Relaxed point defects in Fe14CoGe (Cmmm)

Each is one defect in a periodic cell, named by the atoms that it adds and removes. Nearby atoms may have rearranged, and its site needn't be the most stable one. Unless it was free, the lattice is the bulk crystal's, which may come from another functional.

One Fe vacancy (Co4Fe55Ge4, net moment 152.5 μB), relaxed in r2SCAN:
63
Lattice="5.7929 8.0685 0 5.7929 -8.0685 0 -5.7929 0 -8.0692" pbc="T T T"
Fe -1.461 -2.013 -8.068
Fe 1.455 -2.009 -8.068
Fe 2.899 0 -8.067
Fe 5.786 0 -8.06
Fe -1.461 2.012 -8.068
Fe 1.455 2.008 -8.068
Fe -0.012 -6.022 -6.092
Fe -1.429 -4.027 -6.057
Fe 1.415 -4.028 -6.065
Fe -0.001 -1.993 -6.056
Fe -1.494 0 -6.075
Fe 1.491 0 -6.075
Fe -0.001 1.992 -6.056
Fe -1.429 4.027 -6.057
Fe 1.415 4.027 -6.065
Fe -0.012 6.021 -6.092
Fe 2.888 -6.028 -6.039
Fe 2.908 -2.025 -6.045
Fe 4.39 0 -5.954
Ge 7.203 0 -5.956
Fe 2.908 2.024 -6.045
Fe 2.888 6.028 -6.039
Fe 4.355 -6.03 -4.039
Ge 2.876 -4.045 -4.038
Co 5.795 -4.011 -4.04
Fe 1.442 -2.028 -4.039
Fe 4.401 -1.93 -4.036
Fe 7.158 -1.888 -4.028
Co -2.835 0 -4.014
Ge -0.003 0 -4.047
Co 2.856 0 -4.044
Fe 4.401 1.929 -4.036
Fe 7.158 1.887 -4.028
Fe 1.442 2.027 -4.039
Ge 2.876 4.044 -4.038
Co 5.795 4.011 -4.04
Fe 4.355 6.029 -4.039
Fe 4.399 0 -2.145
Fe 7.207 0 -2.08
Fe 2.878 -6.035 -2.034
Fe 4.368 -4.042 -2.021
Fe 7.209 -4.045 -2.017
Fe -0.002 -1.992 -2.025
Fe 2.906 -2.026 -2.034
Fe 5.794 -2.037 -1.987
Fe 1.489 0 -2.004
Fe 10.082 0 -2.02
Fe -0.002 1.991 -2.025
Fe 2.906 2.026 -2.034
Fe 5.794 2.036 -1.987
Fe 4.368 4.042 -2.021
Fe 7.209 4.044 -2.017
Fe 2.878 6.034 -2.034
Fe 2.893 -4.036 -0.007
Fe 5.79 -4.038 -0.006
Fe 1.455 -2.012 -0.009
Fe 10.128 -2.008 -0.011
Fe 2.905 0 -0.008
Fe 5.784 0 -0.024
Fe 1.455 2.012 -0.009
Fe 10.128 2.008 -0.011
Fe 2.893 4.035 -0.007
Fe 5.79 4.037 -0.006

One Co vacancy (Co3Fe56Ge4, net moment 153.8 μB), relaxed in r2SCAN:
63
Lattice="5.7929 8.0685 0 5.7929 -8.0685 0 -5.7929 0 -8.0692" pbc="T T T"
Fe -2.885 0.015 -8.052
Fe 2.908 -5.975 -6.06
Fe -1.39 -4.027 -6.062
Fe 1.412 -4.011 -6.062
Fe 1.5 0.015 -6.071
Fe 4.315 0.015 -6.071
Fe 1.412 4.041 -6.062
Fe -1.39 4.058 -6.062
Fe 2.908 6.005 -6.06
Fe 0.022 -6.071 -6.046
Fe 0.001 -1.967 -6.046
Fe 2.908 -2.023 -6.05
Fe 5.815 -1.967 -6.046
Fe -4.224 0.016 -5.988
Fe -1.546 0.015 -5.987
Fe 0.001 1.997 -6.046
Fe 2.908 2.054 -6.05
Fe 1.495 -6.083 -4.036
Fe 4.32 -6.082 -4.036
Co 0.012 -4.019 -4.036
Ge 2.907 -4.03 -4.036
Fe -1.473 -1.956 -4.036
Fe 1.457 -2.007 -4.036
Fe 4.358 -2.008 -4.036
Ge 0.035 0.016 -4.036
Co 2.908 0.015 -4.036
Ge 5.779 0.015 -4.036
Fe 1.457 2.038 -4.036
Fe 4.358 2.038 -4.036
Co 0.012 4.05 -4.036
Ge 2.907 4.061 -4.036
Fe 1.495 6.114 -4.036
Fe 7.361 0.016 -2.085
Fe 10.04 0.015 -2.085
Fe 2.908 -5.975 -2.012
Fe 4.403 -4.011 -2.01
Fe 7.205 -4.027 -2.01
Fe 0.001 -1.967 -2.026
Fe 2.908 -2.023 -2.022
Fe 5.815 -1.967 -2.026
Fe 1.5 0.015 -2.001
Fe 4.315 0.015 -2.001
Fe 0.001 1.997 -2.026
Fe 5.815 1.997 -2.026
Fe 2.908 2.054 -2.022
Fe 4.403 4.041 -2.01
Fe 7.205 4.058 -2.01
Fe 2.908 6.005 -2.012
Fe 4.359 -6.04 0
Fe 2.908 -4.019 -0.001
Fe 5.804 -4.019 -0.001
Fe 1.456 -1.997 -0.003
Fe 4.359 -1.998 -0.004
Fe 7.249 -1.997 0
Fe 0.011 0.015 -0.002
Fe 5.804 0.015 -0.001
Fe 8.7 0.015 -0.02
Fe 1.456 2.028 -0.003
Fe 4.359 2.028 -0.003
Fe 7.249 2.028 0.001
Fe 2.908 4.05 -0.002
Fe 5.804 4.049 -0.001
Fe 4.359 6.071 0.001

One Ge vacancy (Co4Fe56Ge3, net moment 156 μB), relaxed in r2SCAN:
63
Lattice="5.7929 8.0685 0 5.7929 -8.0685 0 -5.7929 0 -8.0692" pbc="T T T"
Fe -1.458 -2.01 -8.063
Fe 1.458 -2.01 -8.063
Fe -1.458 2.01 -8.063
Fe 1.458 2.01 -8.063
Fe 5.793 0 -8.041
Fe 0 -6.03 -6.093
Fe -1.422 -4.025 -6.056
Fe 1.422 -4.025 -6.056
Fe 0 -1.993 -6.052
Fe -1.493 0 -6.072
Fe 1.493 0 -6.072
Fe 0 1.993 -6.052
Fe -1.422 4.025 -6.056
Fe 1.422 4.025 -6.056
Fe 0 6.03 -6.093
Fe 2.883 -6.042 -6.04
Fe 2.91 -2.026 -6.04
Fe 2.91 2.026 -6.04
Fe 2.883 6.042 -6.04
Fe 4.385 0 -5.948
Fe 7.201 0 -5.948
Fe 4.352 -6.037 -4.035
Ge 2.896 -4.034 -4.035
Co 5.793 -4.013 -4.035
Fe 1.441 -2.031 -4.035
Fe 4.419 -1.903 -4.035
Fe 7.167 -1.903 -4.035
Co -2.848 0 -4.035
Ge 0 0 -4.035
Co 2.848 0 -4.035
Fe 4.419 1.903 -4.035
Fe 7.167 1.903 -4.035
Fe 1.441 2.031 -4.035
Ge 2.896 4.034 -4.035
Co 5.793 4.013 -4.035
Fe 4.352 6.037 -4.035
Fe 4.385 0 -2.121
Fe 7.201 0 -2.121
Fe 2.883 -6.042 -2.029
Fe 4.371 -4.044 -2.013
Fe 7.214 -4.044 -2.013
Fe 0 -1.993 -2.017
Fe 2.91 -2.026 -2.029
Fe 5.793 -2.039 -1.976
Fe 1.493 0 -1.997
Fe 10.093 0 -1.997
Fe 0 1.993 -2.017
Fe 2.91 2.026 -2.029
Fe 5.793 2.039 -1.976
Fe 4.371 4.044 -2.013
Fe 7.214 4.044 -2.013
Fe 2.883 6.042 -2.029
Fe 2.896 -4.034 0
Fe 5.793 -4.034 0
Fe 1.458 -2.01 -0.006
Fe 10.128 -2.01 -0.006
Fe 2.896 0 0
Fe 5.793 0 -0.028
Fe 8.689 0 0
Fe 1.458 2.01 -0.006
Fe 10.128 2.01 -0.006
Fe 2.896 4.034 0
Fe 5.793 4.034 0
